Relaxed structures: amorphous Zr60Ba40 oxide

A learned potential made each cell by melting and quenching, and DFT then relaxed it at 0 K.

A cell of the glass, with its volume free (Ba15O61Zr23), relaxed in r2SCAN+rVV10:
99
Lattice="11.7043 0 0 0 11.7043 0 0 0 11.7043" pbc="T T T"
Zr 1.116 11.493 0
Zr 6.656 0.022 0.242
O 8.854 7.147 0.252
O 6.142 5.869 0.353
O 2.409 1.36 0.629
O 0.946 6.999 0.656
Ba 9.711 9.466 0.653
O 8.707 4.295 0.933
O 4.973 1.478 0.956
O 3.784 7.591 1.202
O 5.132 10.634 1.416
O 11.497 0.492 1.517
Zr 7.79 5.95 1.475
Zr 1.925 8.529 1.536
Zr 1.297 2.842 1.737
O 2.159 10.749 1.861
O 2.286 4.493 1.992
O 7.748 11.524 1.981
Zr 3.712 0.433 2.24
O 6.615 8.458 2.156
O 0.024 9.152 2.634
Zr 4.868 7.487 2.947
Zr 6.421 10.292 3.016
Ba 8.989 2.082 3.137
O 11.535 3.158 3.073
Ba 0.158 5.778 3.092
O 6.241 5.911 3.097
Zr 0.235 11.045 3.145
O 2.669 1.885 3.21
O 2.734 8.238 3.389
O 8.972 6.034 3.48
O 4.958 0.051 3.813
Ba 4.325 3.99 3.801
O 7.057 3.521 4.1
O 5.2 9.055 4.313
O 10.362 11.659 4.304
O 4.207 6.533 4.632
O 7.789 10.168 4.626
Zr 7.472 5.545 4.694
O 1.442 11.55 4.659
Ba 0.768 2.306 5.411
Zr 3.186 8.163 5.43
Ba 10.329 7.659 5.648
O 1.162 8.512 5.594
O 8.185 1.264 5.718
O 4.997 2.225 5.672
O 0.362 5.671 5.651
Zr 4.278 0.251 5.789
O 7.366 7.222 5.859
Zr 9.143 11.169 5.938
Zr 6.97 2.826 6.018
Zr 6.577 9.103 6.024
O 8.575 4.257 6.136
O 5.826 4.763 6.23
O 3.164 10.198 6.155
Zr 1.12 10.386 6.315
O 2.557 3.796 6.616
O 10.751 9.99 6.583
O 5.72 11.036 6.662
O 4.932 8.322 6.913
O 2.924 6.786 6.962
Zr 1.464 5.431 7.238
O 8.062 9.735 7.219
O 3.433 1.147 7.437
Zr 5.075 6.278 7.388
O 0.572 0.315 7.48
Zr 4.263 3.066 7.604
O 11.677 3.807 7.651
Zr 9.827 4.513 7.709
O 9.534 0.208 7.92
O 10.002 6.411 7.91
O 6.294 2.677 7.974
O 1.213 9.585 8.363
O 4.126 4.924 8.534
Ba 7.163 0.293 8.654
Ba 3.812 10.05 8.684
Zr 11.015 10.817 8.659
O 6.235 6.692 8.923
Ba 1.201 2.178 9.105
Ba 8.43 7.968 9.118
O 1.003 6.258 9.208
O 9.211 3.936 9.469
O 3.829 2.753 9.717
Zr 1.066 8.219 9.845
O 10.703 9.071 9.753
O 2.454 0.02 10.201
Ba 6.644 4.139 10.236
O 2.983 8.164 10.247
O 11.348 0.257 10.347
O 5.21 11.493 10.353
Zr 3.946 1.215 10.882
O 7.363 1.605 11.012
O 7.63 10.266 10.963
Ba 10.748 5.538 11.057
Ba 3.032 5.559 11.243
Ba 9.776 2.139 11.326
Ba 5.637 8.304 11.29
O 0.448 3.349 11.643
O 0.93 9.526 11.579

A cell of the glass, with its volume free (Ba16O62Zr23), relaxed in r2SCAN+rVV10:
101
Lattice="11.8239 0 0 0 11.8239 0 0 0 11.8239" pbc="T T T"
O 3.121 7.099 0.308
Zr 8.506 2.307 0.416
O 8.011 4.465 0.405
O 2.964 9.848 0.392
Zr 4.435 11.215 0.426
O 0.551 11.584 0.825
O 10.462 1.608 1.008
O 1.628 4.495 1.01
Ba 6.419 7.669 0.965
O 6.084 10.175 1.015
O 5.011 4.9 1.231
Zr 10.38 11.221 1.216
O 8.243 0.397 1.266
Ba 3.629 2.566 1.254
O 9.016 6.975 1.445
O 8.783 9.752 1.499
O 11.298 9.343 1.808
O 10.936 4.28 1.986
O 4.33 0.353 2.095
Zr 8.922 5.196 2.376
Ba 2.409 8.407 2.409
O 8.606 2.973 2.485
Zr 9.81 8.404 2.749
Zr 10.498 2.191 2.947
Zr 1.028 4.547 3.048
O 0.926 6.561 3.129
O 7.079 5.381 3.185
Ba 6.932 11.191 3.213
O 10.563 0.122 3.296
O 0.676 2.465 3.333
Zr 5.066 5.33 3.277
O 4.631 7.192 3.343
Ba 1.495 11.713 3.26
O 3.128 4.086 3.485
O 9.851 6.264 3.937
O 8.681 9.352 4.148
O 3.468 10.345 4.287
O 11.201 8.867 4.511
O 10.068 2.989 4.815
Zr 0.209 7.078 5.005
O 5.163 1.697 5.143
Ba 7.426 2.86 5.139
O 0.451 4.844 5.051
Zr 10.114 10.723 5.072
O 8.535 0.269 5.228
O 5.146 4.538 5.2
O 2.642 1.233 5.308
Zr 3.673 3.072 5.252
Zr 4.177 11.658 5.54
O 6.051 10.789 5.672
Ba 4.323 8.228 5.755
Zr 10.208 4.692 5.943
O 11.805 11.416 5.864
Ba 0.388 2.046 6.12
O 1.755 7.615 6.104
Ba 8.381 7.58 6.175
O 8.343 4.881 6.508
O 10.853 6.572 6.604
O 9.325 10.205 6.909
Zr 7.614 11.269 6.879
O 2.913 3.655 6.986
O 3.69 10.476 7.117
O 6.021 7.308 7.466
O 10.884 3.763 7.573
Ba 1.111 9.902 7.571
O 7.71 1.142 7.947
Ba 5.111 5.063 7.965
Ba 1.042 5.496 7.986
O 6.682 9.986 8.288
O 4.931 0.871 8.438
O 8.657 7.434 8.799
Zr 4.81 10.655 8.862
Ba 10.187 1.031 9.18
Ba 2.695 2.073 9.168
Ba 8.966 4.934 9.203
Zr 6.819 7.985 9.237
O 0.777 0.292 9.344
O 6.646 3.572 9.4
Zr 6.502 1.573 9.598
O 2.713 6.574 9.598
O 2.987 10.397 9.632
O 4.873 8.767 9.971
O 1.299 4.026 10.307
O 6.367 6.227 10.366
O 0.973 9.106 10.371
O 8.151 0.938 10.593
O 4.13 4.04 10.6
Zr 2.946 8.406 10.561
O 5.808 11.551 10.624
O 9.973 3.081 10.839
O 11.035 5.749 10.878
Ba 10.224 8.219 10.934
O 7.653 8.96 10.887
Zr 1.445 11.118 10.949
O 9.87 10.875 11.113
Zr 2.739 5.296 11.226
O 3.014 0.689 11.351
Zr 6.147 4.415 11.362
Zr 7.711 10.833 11.587
O 6.313 2.38 11.725
Zr 11.534 4.113 11.653

A cell of the glass, with its volume free (Ba15O61Zr23), relaxed in r2SCAN+rVV10:
99
Lattice="11.5937 0 0 0 11.5937 0 0 0 11.5937" pbc="T T T"
Zr 1.527 9.767 0.037
O 3.231 2.62 0.22
O 4.02 6.123 0.441
Ba 7.865 2.466 0.528
O 2.078 0.212 0.632
O 5.813 4.026 0.678
Zr 5.905 7.259 0.669
O 11.325 9.631 0.677
O 7.752 11.509 0.906
O 7.144 8.886 1.121
O 1 6.184 1.325
Zr 3.859 0.96 1.393
O 9.642 5.709 1.387
Zr 11.322 4.434 1.784
O 2.689 8.927 1.84
O 1.152 2.984 2.044
Zr 2.831 6.8 2.031
O 5.103 10.896 2.121
O 6.873 6.029 2.308
Ba 10.977 0.745 2.538
O 9.792 3.252 2.453
O 4.555 2.494 2.598
O 4.811 7.519 2.577
Ba 10.637 8.055 2.563
Zr 5.457 4.319 2.661
Zr 7.467 10.552 2.711
O 3.417 4.956 2.954
Zr 8.693 5.088 3.088
O 9.267 10.097 3.135
O 7.239 3.487 3.225
Zr 4.263 9.393 3.162
O 2.88 0.898 3.367
Zr 2.589 3.029 3.7
O 11.14 5.309 3.674
O 7.444 0.612 3.894
O 2.144 7.098 3.957
O 6.33 9.31 3.972
O 8.556 6.816 4.177
O 0.346 10.799 4.169
Zr 6.465 7.22 4.259
O 5.579 5.407 4.531
O 1.022 2.082 4.677
Zr 8.265 2.316 4.719
O 3.485 10.309 4.779
Zr 1.86 0.094 5.005
O 10.071 1.667 5.019
O 9.072 4.2 5.06
O 4.446 7.785 5.148
O 3.96 3.403 5.152
O 1.665 4.595 5.178
Zr 3.643 5.708 5.23
Zr 0.579 6.463 5.215
Ba 5.104 1.018 5.271
O 10.765 7.854 5.345
Zr 11.173 3.501 5.385
Ba 9.945 10.299 5.584
O 7.072 7.108 6.2
Zr 2.997 8.873 6.244
Zr 9.145 6.687 6.406
O 7.404 2.155 6.514
O 10.937 5.45 6.479
O 1.385 10.096 6.548
O 2.685 0.941 6.697
O 1.928 7.183 6.653
O 4.12 5.582 7.085
O 11.511 2.926 7.184
Ba 6.408 4.503 7.382
Ba 6.633 9.272 7.515
O 5.855 0.134 7.575
Ba 2.569 3.49 7.627
O 9.273 8.276 7.639
O 4.001 9.247 7.856
O 9.214 11.482 7.871
Ba 0.242 0.561 7.961
O 8.601 5.605 8.05
Zr 7.595 0.92 8.229
Ba 0.283 8.406 8.318
Ba 3.67 0.124 8.998
Ba 10.22 3.911 9.041
O 4.89 3.426 9.282
Ba 4.075 7.159 9.319
O 1.571 1.946 9.555
O 8.163 2.214 9.591
O 11.177 6.32 9.704
O 0.986 10.449 9.849
O 7.221 10.587 9.779
O 2.602 5.034 9.936
Ba 8.774 7.164 10.023
O 6.417 6.535 10.512
O 1.832 7.892 10.706
Ba 9.738 10.969 10.691
Zr 1.109 5.969 10.84
Zr 4.262 4.098 10.956
O 4.957 8.865 11.246
O 4.996 0.474 11.347
O 0.214 4.081 11.346
Zr 1.143 2.131 11.423
O 10.894 1.386 11.525
Zr 6.201 10.452 11.468

A cell of the glass, with its volume free (Ba15O61Zr23), relaxed in r2SCAN+rVV10:
99
Lattice="11.769 0 0 0 11.769 0 0 0 11.769" pbc="T T T"
O 8.422 0.64 0.033
Ba 5.418 8.351 0.012
O 10.486 2.56 0.315
Zr 8.231 5.588 0.264
O 4.321 11.304 0.251
Zr 6.509 11.645 0.259
O 2.418 1.501 0.385
O 10.359 5.279 0.58
Zr 0.295 1.483 0.821
Zr 4.42 1.845 0.915
O 4.261 3.776 0.887
Ba 1.746 4.435 0.966
O 1.267 7.03 0.956
Zr 8.354 2.412 1.101
Zr 10.872 7.243 1.159
O 8.733 7.262 1.279
O 6.501 1.568 1.64
O 10.739 9.211 1.643
O 7.559 4.436 1.738
O 6.477 10.367 1.762
O 11.293 0.044 1.896
O 4.028 7.516 2.339
O 1.874 9.274 2.558
O 0.948 2.409 2.652
O 4.098 1.284 2.879
O 9.041 2.32 2.943
Zr 2.134 7.233 2.905
Ba 5.145 5.128 3.049
Ba 8.48 9.559 3.025
Zr 0.259 10.22 2.963
Ba 4.227 10.194 2.985
O 11.464 6.796 3.081
O 2.539 5.3 3.319
Ba 9.325 4.877 3.608
Zr 2.349 1.505 3.8
O 1.456 11.541 4.055
Ba 6.767 1.376 4.218
O 9.149 7.501 4.5
Ba 10.74 1.333 4.641
O 10.962 9.619 4.578
O 6.398 8.701 4.72
O 6.88 5.707 4.928
O 1.486 7.638 4.934
Zr 11.239 7.518 5.051
O 8.755 11.369 5.248
O 5.473 3.331 5.346
O 5.007 11.413 5.254
O 2.446 2.199 5.57
Ba 1.807 4.715 5.668
O 10.951 5.659 5.737
Zr 7.647 7.367 5.671
O 8.515 3.492 6.039
Zr 5.819 9.979 6.244
O 11.456 3.089 6.376
Zr 6.66 4.287 6.533
Zr 9.828 10.352 6.584
O 11.427 11.444 6.773
O 4.257 8.851 6.88
O 7.797 9.106 6.872
O 10.772 8.392 7.021
Ba 1.651 9.675 6.977
Zr 10.111 4.279 7.077
Ba 4.272 1.494 7.324
O 8.477 6.032 7.278
O 2.886 6.101 7.74
O 5.866 5.929 7.856
O 6.258 11.129 7.905
O 6.257 3.106 8.105
Zr 4.341 7.375 8.223
Ba 0.549 1.557 8.394
O 2.679 3.371 8.52
O 11.416 5.398 8.529
O 9.202 10.958 8.504
O 9.961 3.065 8.79
Zr 10.746 7.328 8.903
O 0.945 7.887 8.89
Zr 7.52 9.851 8.867
O 2.65 11.671 8.943
Zr 7.556 6.643 9.04
O 6.206 8.212 9.035
Zr 1.687 4.941 9.059
Ba 7.897 1.578 9.192
O 8.888 8.243 9.25
O 3.617 8.102 9.935
O 9.256 5.817 9.991
Ba 4.996 4.108 10.113
O 0.6 3.693 10.438
Zr 10.39 4.038 10.522
O 2.514 5.784 10.609
Zr 1.711 7.828 10.784
O 7.182 10.207 10.793
O 0.475 0.367 10.885
O 6.647 6.131 10.854
O 11.225 7.78 10.9
Zr 2.523 11.485 10.878
O 5.567 1.609 10.96
O 8.343 3.604 11.122
Ba 10.277 10.465 11.166
O 1.781 9.716 11.35

A cell of the glass, with its volume free (Ba16O62Zr23), relaxed in r2SCAN+rVV10:
101
Lattice="11.8894 0 0 0 11.8894 0 0 0 11.8894" pbc="T T T"
O 8.489 5.306 0.048
O 6.453 3.296 0.134
O 6.77 8.158 0.248
O 8.079 11.404 0.248
Zr 6.444 5.269 0.276
Zr 6.351 10.292 0.745
Zr 0.495 7.948 0.846
O 1.97 11.799 0.885
O 4.376 10.267 1.045
Zr 9.412 0.811 1.061
O 1.267 6.152 1.192
O 11.222 0.228 1.408
O 3.73 2.536 1.433
O 9.317 2.862 1.419
Zr 3.825 0.432 1.534
O 5.909 0.26 2.005
O 1.103 9.392 2.142
O 6.611 5.615 2.293
Ba 8.498 7.746 2.282
Ba 11.166 4.821 2.369
Ba 3.18 4.879 2.383
O 10.996 7.551 2.409
O 7.154 9.778 2.533
Ba 6.914 2.798 2.722
Zr 0.938 11.455 2.728
O 8.567 0.77 2.973
O 2.831 0.215 3.294
Ba 3.443 8.802 3.526
O 10.805 10.493 3.502
Zr 6.666 11.351 3.746
O 11.768 1.237 3.947
O 4.604 6.548 3.994
Zr 0.014 8.672 4.01
O 1.056 4.028 4.144
Zr 10.022 0.192 4.248
Zr 6.386 5.852 4.345
O 8.341 4.772 4.493
O 1.236 7.229 4.492
O 1.278 10.251 4.603
O 5.992 1.262 4.738
O 5.254 10.319 4.654
O 5.567 4.019 4.771
O 8.254 11.158 5.014
Zr 0.365 2.723 5.439
O 10.456 8.294 5.44
O 7.363 7.362 5.459
Ba 3.607 0.059 5.766
Ba 3.244 5.09 5.783
O 1.585 1.409 6.208
O 10.155 0.769 6.255
Zr 5.942 2.515 6.302
O 10.496 3.567 6.385
Zr 8.602 4.466 6.384
O 3.529 7.722 6.438
Ba 11.879 6.108 6.494
O 8.026 2.447 6.719
Ba 5.797 8.987 6.7
Zr 8.105 0.108 6.866
Zr 9.072 8.196 6.851
O 4.075 2.725 7.017
O 1.34 3.861 6.982
O 6.569 4.656 7.115
O 9.344 6.145 7.193
Ba 0.425 11.175 7.234
O 6.211 0.581 7.36
O 8.297 10.047 7.353
Zr 10.086 2.216 8.079
Zr 2.268 2.317 8.106
Zr 2.929 7.616 8.238
O 10.534 8.444 8.303
O 1.899 9.343 8.39
O 2.581 0.418 8.473
O 0.062 1.907 8.533
O 3.675 5.595 8.465
O 9.008 0.578 8.626
O 1.03 6.832 8.707
Zr 5.475 4.891 8.792
O 7.723 8.047 8.834
O 9.277 3.69 9.214
O 4.565 8.354 9.174
O 5.395 3.133 9.544
Zr 0.317 8.699 9.62
Ba 9.495 6.378 9.787
O 11.791 10.638 9.846
Ba 9.244 10.271 9.972
Ba 6.826 1.047 10.086
O 2.581 2.908 10.157
O 6.374 6.033 10.185
Zr 6.299 8.217 10.158
Ba 3.298 10.571 10.388
O 6.225 10.226 10.493
Ba 1.676 5.287 10.642
Ba 0.523 1.074 11.016
O 9.722 1.535 11.048
O 1.72 8.31 11.096
O 10.951 8.043 11.248
O 4.524 0.877 11.391
Zr 4.275 2.887 11.367
Zr 9.507 3.549 11.39
O 11.308 4.174 11.556
O 4.33 4.96 11.869

A cell of the glass, with its volume free (Ba15O61Zr23), relaxed in r2SCAN+rVV10:
99
Lattice="11.6847 0 0 0 11.6847 0 0 0 11.6847" pbc="T T T"
Zr 0.746 6.214 0.076
O 5.213 11.642 0.61
Zr 11.478 11.567 0.562
O 5.7 7.417 0.843
Zr 5.628 9.366 0.819
O 8.446 7.534 0.921
Zr 1.791 2.676 1.088
O 1.121 7.996 1.097
O 1.727 0.544 1.326
O 1.737 4.716 1.375
Zr 9.877 3.997 1.477
O 11.481 2.656 1.627
O 11.168 5.671 1.631
O 3.606 9.652 1.62
O 8.273 2.818 1.846
O 6.439 4.882 1.838
Ba 7.974 0.295 1.867
Ba 4.064 5.615 1.873
Zr 3.712 0.132 2.09
O 3.527 2.263 2.128
Ba 10.327 8.5 2.14
Zr 7.178 6.716 2.219
O 10.827 11.124 2.326
O 6.584 9.674 2.53
O 8.732 5.273 2.773
Zr 0.741 5.227 3.291
Zr 7.221 3.715 3.424
Ba 1.753 8.789 3.44
O 5.091 0.743 3.474
O 5.64 7.218 3.649
O 2.356 6.243 3.798
O 8.308 7.693 3.905
O 2.586 11.466 3.937
Ba 0.17 1.096 3.978
O 1.915 3.338 4.044
O 5.189 3.827 4.047
O 11.321 6.902 3.967
O 7.499 1.793 4.191
Zr 3.778 2.513 4.318
O 10.958 4.336 4.509
Zr 6.617 8.858 4.452
Zr 9.582 5.981 4.655
O 7.627 10.637 4.929
Zr 6.307 0.458 5.141
O 7.952 4.59 5.117
Ba 4.137 6.091 5.548
O 5.113 10.155 5.603
O 10.748 11.336 5.73
O 2.406 9.058 5.76
O 4.304 1.079 5.869
Zr 3.105 11.013 5.913
O 3.637 3.489 6.374
O 6.616 8.103 6.382
Ba 9.024 2.449 6.489
Ba 1.117 4.005 6.484
O 9.51 6.684 6.468
Ba 9.231 9.358 6.66
O 6.62 1.624 6.821
O 1.759 0.348 6.951
O 1.709 6.438 7.286
O 11.468 2.13 7.42
Ba 7.166 5.689 7.444
Zr 11.452 0.114 7.471
Zr 5.293 9.192 7.526
Zr 4.964 2.373 7.584
Zr 2.086 8.339 7.634
O 3.5 10.151 7.843
O 4.166 7.534 7.87
O 0.27 9.483 7.891
O 9.393 0.335 8.161
O 8.861 3.953 8.489
O 5.451 3.996 8.588
O 6.499 10.305 8.616
Ba 10.407 5.955 8.738
O 4.759 1.113 9.18
O 9.484 9.43 9.241
Ba 3.249 5.456 9.319
O 7.96 6.884 9.571
Ba 2.449 0.198 9.674
O 1.704 8.262 9.717
O 11.453 11.512 9.66
Ba 11.093 2.794 9.9
Zr 11.558 9.313 9.945
Zr 9.163 11.421 10.01
O 0.779 5.15 10.101
Zr 5.838 11.385 10.197
O 7.452 0.821 10.46
Ba 7.335 3.538 10.544
Zr 8.599 8.237 10.734
O 4.369 9.688 10.692
O 10.766 7.534 10.784
O 1.906 2.469 10.865
O 7.243 9.864 11.226
O 9.615 4.342 11.325
O 1.218 10.206 11.33
O 9.96 1.004 11.489
O 2.875 6.692 11.482
Zr 2.676 8.724 11.54
O 10.185 10.061 11.543
